Relaxed structures from a DFT study of the Mo adatom on bcc Mo(321)

They can include metastable forms and reference structures, such as a clean host or a free molecule. Learned potentials proposed many of the starting structures, and made any amorphous part.

The clean face (Mo12), relaxed in r2SCAN with the first 5 atoms held:
12
Lattice="2.7287 0 0 -0.9096 6.8065 0 0 0 24" pbc="T T F"
Mo 0.91 0.486 6.5
Mo 0 2.917 7.342
Mo 1.819 5.348 8.184
Mo 1.819 0.972 9.026
Mo 0.91 3.403 9.868
Mo -0.006 5.837 10.693
Mo 0.037 1.469 11.569
Mo 1.858 3.902 12.419
Mo 0.943 6.328 13.252
Mo 0.916 1.955 14.112
Mo -0.041 4.37 14.822
Mo 1.783 6.775 15.556

A slab (Mo72), relaxed in r2SCAN with the first 30 atoms held:
72
Lattice="9.0955 -6.8065 0 7.2764 6.8065 0 0 0 24" pbc="T T F"
Mo 0.91 0.486 6.5
Mo 3.638 0.486 6.5
Mo 6.367 0.486 6.5
Mo 9.096 0.486 6.5
Mo 11.824 0.486 6.5
Mo 14.553 0.486 6.5
Mo 6.367 -3.889 7.342
Mo 9.096 -3.889 7.342
Mo 11.824 -3.889 7.342
Mo 5.457 2.917 7.342
Mo 8.186 2.917 7.342
Mo 10.915 2.917 7.342
Mo 2.729 -1.459 8.184
Mo 5.457 -1.459 8.184
Mo 8.186 -1.459 8.184
Mo 10.915 -1.459 8.184
Mo 13.643 -1.459 8.184
Mo 7.276 5.348 8.184
Mo 8.186 -5.834 9.026
Mo 1.819 0.972 9.026
Mo 4.548 0.972 9.026
Mo 7.276 0.972 9.026
Mo 10.005 0.972 9.026
Mo 12.734 0.972 9.026
Mo 4.548 -3.403 9.868
Mo 7.277 -3.403 9.868
Mo 10.005 -3.403 9.868
Mo 3.638 3.403 9.868
Mo 6.367 3.403 9.868
Mo 9.096 3.403 9.868
Mo 3.632 -0.972 10.694
Mo 6.361 -0.971 10.694
Mo 9.089 -0.972 10.694
Mo 11.818 -0.972 10.694
Mo 14.547 -0.972 10.694
Mo 8.18 5.835 10.694
Mo 9.13 -5.34 11.569
Mo 2.763 1.466 11.569
Mo 5.492 1.466 11.569
Mo 8.22 1.466 11.569
Mo 10.949 1.466 11.569
Mo 13.678 1.466 11.569
Mo 5.491 -2.907 12.421
Mo 8.22 -2.907 12.421
Mo 10.949 -2.907 12.421
Mo 4.582 3.899 12.421
Mo 7.31 3.899 12.421
Mo 10.039 3.899 12.421
Mo 1.851 -0.482 13.253
Mo 4.579 -0.482 13.253
Mo 7.308 -0.482 13.253
Mo 10.037 -0.482 13.253
Mo 12.765 -0.482 13.253
Mo 15.494 -0.482 13.253
Mo 7.279 -4.859 14.114
Mo 10.008 -4.859 14.114
Mo 3.641 1.947 14.114
Mo 6.37 1.947 14.114
Mo 9.098 1.947 14.114
Mo 11.827 1.947 14.114
Mo 3.591 -2.444 14.824
Mo 6.32 -2.444 14.824
Mo 9.049 -2.444 14.824
Mo 11.777 -2.444 14.824
Mo 5.41 4.362 14.824
Mo 8.139 4.362 14.824
Mo 2.693 -0.036 15.559
Mo 5.422 -0.036 15.559
Mo 8.15 -0.036 15.559
Mo 10.879 -0.036 15.559
Mo 13.608 -0.036 15.559
Mo 7.241 6.77 15.559

A slab (Mo73), relaxed in r2SCAN with the first 30 atoms held:
73
Lattice="9.0955 -6.8065 0 7.2764 6.8065 0 0 0 24" pbc="T T F"
Mo 0.91 0.486 6.5
Mo 3.638 0.486 6.5
Mo 6.367 0.486 6.5
Mo 9.096 0.486 6.5
Mo 11.824 0.486 6.5
Mo 14.553 0.486 6.5
Mo 6.367 -3.889 7.342
Mo 9.096 -3.889 7.342
Mo 11.824 -3.889 7.342
Mo 5.457 2.917 7.342
Mo 8.186 2.917 7.342
Mo 10.915 2.917 7.342
Mo 2.729 -1.459 8.184
Mo 5.457 -1.459 8.184
Mo 8.186 -1.459 8.184
Mo 10.915 -1.459 8.184
Mo 13.643 -1.459 8.184
Mo 7.276 5.348 8.184
Mo 8.186 -5.834 9.026
Mo 1.819 0.972 9.026
Mo 4.548 0.972 9.026
Mo 7.276 0.972 9.026
Mo 10.005 0.972 9.026
Mo 12.734 0.972 9.026
Mo 4.548 -3.403 9.868
Mo 7.277 -3.403 9.868
Mo 10.005 -3.403 9.868
Mo 3.638 3.403 9.868
Mo 6.367 3.403 9.868
Mo 9.096 3.403 9.868
Mo 3.633 -0.969 10.696
Mo 6.358 -0.969 10.695
Mo 9.089 -0.971 10.699
Mo 11.816 -0.969 10.691
Mo 14.545 -0.982 10.694
Mo 8.182 5.83 10.694
Mo 9.111 -5.351 11.521
Mo 2.764 1.465 11.564
Mo 5.494 1.468 11.568
Mo 8.218 1.467 11.573
Mo 10.943 1.472 11.575
Mo 13.666 1.46 11.577
Mo 5.495 -2.903 12.414
Mo 8.212 -2.911 12.408
Mo 10.947 -2.907 12.408
Mo 4.579 3.904 12.424
Mo 7.314 3.901 12.424
Mo 10.038 3.902 12.424
Mo 1.851 -0.469 13.25
Mo 12.771 -0.48 13.249
Mo 15.488 -0.484 13.239
Mo 4.585 -0.484 13.26
Mo 7.318 -0.487 13.264
Mo 10.051 -0.481 13.262
Mo 7.256 -4.861 14.099
Mo 9.975 -4.856 14.055
Mo 3.675 1.949 14.142
Mo 9.099 1.949 14.117
Mo 6.376 1.951 14.112
Mo 11.801 1.965 14.128
Mo 3.601 -2.441 14.828
Mo 6.335 -2.44 14.833
Mo 5.448 4.377 14.837
Mo 8.157 4.385 14.85
Mo 11.79 -2.483 14.89
Mo 9.055 -2.45 14.893
Mo 13.612 -0.051 15.548
Mo 10.878 -0.051 15.568
Mo 2.691 0.049 15.604
Mo 5.422 -0.044 15.574
Mo 8.16 -0.046 15.574
Mo 16.352 -0.004 15.579
Mo 10.761 -4.388 16.271

A slab (Mo73), relaxed in r2SCAN with the first 30 atoms held:
73
Lattice="9.0955 -6.8065 0 7.2764 6.8065 0 0 0 24" pbc="T T F"
Mo 0.91 0.486 6.5
Mo 3.638 0.486 6.5
Mo 6.367 0.486 6.5
Mo 9.096 0.486 6.5
Mo 11.824 0.486 6.5
Mo 14.553 0.486 6.5
Mo 6.367 -3.889 7.342
Mo 9.096 -3.889 7.342
Mo 11.824 -3.889 7.342
Mo 5.457 2.917 7.342
Mo 8.186 2.917 7.342
Mo 10.915 2.917 7.342
Mo 2.729 -1.459 8.184
Mo 5.457 -1.459 8.184
Mo 8.186 -1.459 8.184
Mo 10.915 -1.459 8.184
Mo 13.643 -1.459 8.184
Mo 7.276 5.348 8.184
Mo 8.186 -5.834 9.026
Mo 1.819 0.972 9.026
Mo 4.548 0.972 9.026
Mo 7.276 0.972 9.026
Mo 10.005 0.972 9.026
Mo 12.734 0.972 9.026
Mo 4.548 -3.403 9.868
Mo 7.277 -3.403 9.868
Mo 10.005 -3.403 9.868
Mo 3.638 3.403 9.868
Mo 6.367 3.403 9.868
Mo 9.096 3.403 9.868
Mo 3.632 -0.976 10.694
Mo 6.36 -0.971 10.694
Mo 9.09 -0.969 10.69
Mo 11.822 -0.97 10.699
Mo 14.544 -0.956 10.691
Mo 8.178 5.833 10.691
Mo 9.125 -5.336 11.569
Mo 2.758 1.472 11.559
Mo 5.487 1.453 11.561
Mo 8.223 1.467 11.572
Mo 10.951 1.475 11.575
Mo 13.675 1.473 11.57
Mo 5.484 -2.903 12.424
Mo 8.221 -2.906 12.419
Mo 10.938 -2.899 12.415
Mo 4.573 3.891 12.425
Mo 7.285 3.885 12.364
Mo 10.031 3.9 12.422
Mo 1.839 -0.475 13.215
Mo 15.481 -0.491 13.242
Mo 4.576 -0.468 13.258
Mo 7.314 -0.481 13.251
Mo 10.045 -0.483 13.251
Mo 12.777 -0.477 13.252
Mo 7.295 -4.861 14.121
Mo 10.01 -4.862 14.119
Mo 9.106 1.94 14.111
Mo 11.834 1.948 14.125
Mo 3.67 1.993 14.078
Mo 6.381 1.952 14.094
Mo 6.336 -2.44 14.834
Mo 9.044 -2.449 14.83
Mo 11.768 -2.446 14.831
Mo 5.4 4.391 14.84
Mo 8.163 4.387 14.843
Mo 3.643 -2.454 14.911
Mo 10.889 -0.062 15.555
Mo 2.667 -0.018 15.615
Mo 5.43 -0.04 15.558
Mo 8.174 -0.041 15.554
Mo 13.648 -0.024 15.576
Mo 7.219 6.748 15.631
Mo 9.203 4.95 16.901

The clean face (Mo16), relaxed in r2SCAN with the first 9 atoms held:
16
Lattice="2.7287 0 0 -0.9096 6.8065 0 0 0 28" pbc="T T F"
Mo 0 4.376 6.5
Mo 0 0 7.342
Mo 1.819 2.431 8.184
Mo 0.91 4.862 9.026
Mo 0.91 0.486 9.868
Mo 0 2.917 10.71
Mo 1.819 5.348 11.553
Mo 1.819 0.972 12.395
Mo 0.91 3.403 13.237
Mo -0.007 5.832 14.063
Mo 0.019 1.459 14.933
Mo 1.84 3.892 15.782
Mo 0.929 6.325 16.619
Mo 0.899 1.951 17.481
Mo -0.051 4.37 18.193
Mo 1.777 6.772 18.93

A slab (Mo144), relaxed in r2SCAN with the first 81 atoms held:
144
Lattice="11.8242 -6.8065 0 0.9095 13.6129 0 0 0 28" pbc="T T F"
Mo 6.367 -2.431 6.5
Mo 9.095 -2.431 6.5
Mo 11.824 -2.431 6.5
Mo 2.729 4.376 6.5
Mo 5.457 4.376 6.5
Mo 8.186 4.376 6.5
Mo 10.915 4.376 6.5
Mo 1.819 11.182 6.5
Mo 4.548 11.182 6.5
Mo 0 0 7.342
Mo 2.729 0 7.342
Mo 5.457 0 7.342
Mo 8.186 0 7.342
Mo 10.915 0 7.342
Mo 1.819 6.807 7.342
Mo 4.548 6.807 7.342
Mo 7.276 6.807 7.342
Mo 10.005 6.807 7.342
Mo 8.186 -4.376 8.184
Mo 10.915 -4.376 8.184
Mo 1.819 2.431 8.184
Mo 4.548 2.431 8.184
Mo 7.276 2.431 8.184
Mo 10.005 2.431 8.184
Mo 0.909 9.237 8.184
Mo 3.638 9.237 8.184
Mo 6.367 9.237 8.184
Mo 4.548 -1.945 9.026
Mo 7.276 -1.945 9.026
Mo 10.005 -1.945 9.026
Mo 0.91 4.862 9.026
Mo 3.638 4.862 9.026
Mo 6.367 4.862 9.026
Mo 9.096 4.862 9.026
Mo 11.824 4.862 9.026
Mo 2.729 11.668 9.026
Mo 0.91 0.486 9.868
Mo 3.638 0.486 9.868
Mo 6.367 0.486 9.868
Mo 9.096 0.486 9.868
Mo 11.824 0.486 9.868
Mo 2.729 7.293 9.868
Mo 5.457 7.293 9.868
Mo 8.186 7.293 9.868
Mo 10.915 7.293 9.868
Mo 9.095 -3.889 10.71
Mo 11.824 -3.889 10.71
Mo 2.729 2.917 10.71
Mo 5.457 2.917 10.71
Mo 8.186 2.917 10.71
Mo 10.915 2.917 10.71
Mo 1.819 9.724 10.71
Mo 4.548 9.724 10.71
Mo 7.276 9.724 10.71
Mo 2.729 -1.459 11.553
Mo 5.457 -1.459 11.553
Mo 8.186 -1.459 11.553
Mo 10.915 -1.459 11.553
Mo 1.819 5.348 11.553
Mo 4.548 5.348 11.553
Mo 7.276 5.348 11.553
Mo 10.005 5.348 11.553
Mo 0.91 12.154 11.553
Mo 10.915 -5.834 12.395
Mo 1.819 0.972 12.395
Mo 4.548 0.972 12.395
Mo 7.276 0.972 12.395
Mo 10.005 0.972 12.395
Mo 0.909 7.779 12.395
Mo 3.638 7.779 12.395
Mo 6.367 7.779 12.395
Mo 9.095 7.779 12.395
Mo 7.276 -3.403 13.237
Mo 10.005 -3.403 13.237
Mo 0.91 3.403 13.237
Mo 3.638 3.403 13.237
Mo 6.367 3.403 13.237
Mo 9.096 3.403 13.237
Mo 11.824 3.403 13.237
Mo 2.729 10.21 13.237
Mo 5.457 10.21 13.237
Mo 3.631 -0.975 14.063
Mo 6.36 -0.975 14.063
Mo 9.088 -0.975 14.063
Mo 11.817 -0.975 14.063
Mo 2.722 5.831 14.063
Mo 5.45 5.831 14.063
Mo 8.179 5.831 14.063
Mo 10.908 5.831 14.063
Mo 1.812 12.638 14.063
Mo 11.841 -5.348 14.932
Mo 2.746 1.458 14.932
Mo 5.474 1.458 14.932
Mo 8.203 1.458 14.932
Mo 10.932 1.458 14.932
Mo 1.836 8.264 14.932
Mo 4.565 8.264 14.932
Mo 7.294 8.264 14.932
Mo 10.022 8.264 14.932
Mo 5.477 -2.917 15.781
Mo 8.205 -2.917 15.781
Mo 10.934 -2.917 15.781
Mo 1.838 3.889 15.781
Mo 4.567 3.889 15.781
Mo 7.296 3.889 15.781
Mo 10.024 3.889 15.781
Mo 0.929 10.696 15.781
Mo 3.658 10.696 15.781
Mo 1.836 -0.485 16.618
Mo 4.564 -0.485 16.618
Mo 7.293 -0.485 16.618
Mo 10.022 -0.485 16.618
Mo 0.926 6.321 16.618
Mo 3.655 6.321 16.618
Mo 6.384 6.321 16.618
Mo 9.112 6.321 16.618
Mo 11.841 6.321 16.618
Mo 9.993 -4.86 17.481
Mo 0.897 1.946 17.481
Mo 3.626 1.946 17.481
Mo 6.355 1.946 17.481
Mo 9.083 1.946 17.481
Mo 11.812 1.946 17.481
Mo 2.716 8.753 17.481
Mo 5.445 8.753 17.481
Mo 8.174 8.753 17.481
Mo 6.317 -2.437 18.193
Mo 9.046 -2.437 18.193
Mo 11.775 -2.437 18.193
Mo 2.679 4.369 18.193
Mo 5.408 4.369 18.193
Mo 8.136 4.369 18.193
Mo 10.865 4.369 18.193
Mo 1.77 11.176 18.193
Mo 4.498 11.176 18.193
Mo 2.69 -0.039 18.93
Mo 5.418 -0.039 18.93
Mo 8.147 -0.039 18.93
Mo 10.876 -0.039 18.93
Mo 1.78 6.767 18.93
Mo 4.509 6.767 18.93
Mo 7.237 6.767 18.93
Mo 9.966 6.767 18.93
Mo 12.695 6.767 18.93
